Relaxed crystal structures

KSbTeO6 (P312), relaxed in r2SCAN:
{"group": "P312", "cell": {"a": 5.247, "c": 5.987}, "sites": [["K", "1a", 0, 0, 0], ["Sb", "1d", "1/3", "2/3", 0.5], ["Te", "1f", "2/3", "1/3", 0.5], ["O", "6l", 0.3867, 0.0083, 0.3165]]}

LiSbTeO6 (P312), relaxed in r2SCAN:
{"group": "P312", "cell": {"a": 5.178, "c": 4.735}, "sites": [["Li", "1a", 0, 0, 0], ["Sb", "1d", "1/3", "2/3", 0.5], ["Te", "1f", "2/3", "1/3", 0.5], ["O", "6l", 0.3692, 0.0083, 0.2741]]}

NaSbTeO6 (Pnn2), relaxed in r2SCAN:
{"group": "Pnn2", "cell": {"a": 5.011, "b": 5.302, "c": 8.573}, "sites": [["Na", "2b", 0, 0.5, 0.27], ["Sb", "2a", 0, 0, 0.0688], ["Te", "2b", 0, 0.5, 0.8835], ["O", "4c", 0.2018, 0.321, 0.0481], ["O", "4c", 0.2022, 0.8063, 0.904], ["O", "4c", 0.2531, 0.8729, 0.2303]]}
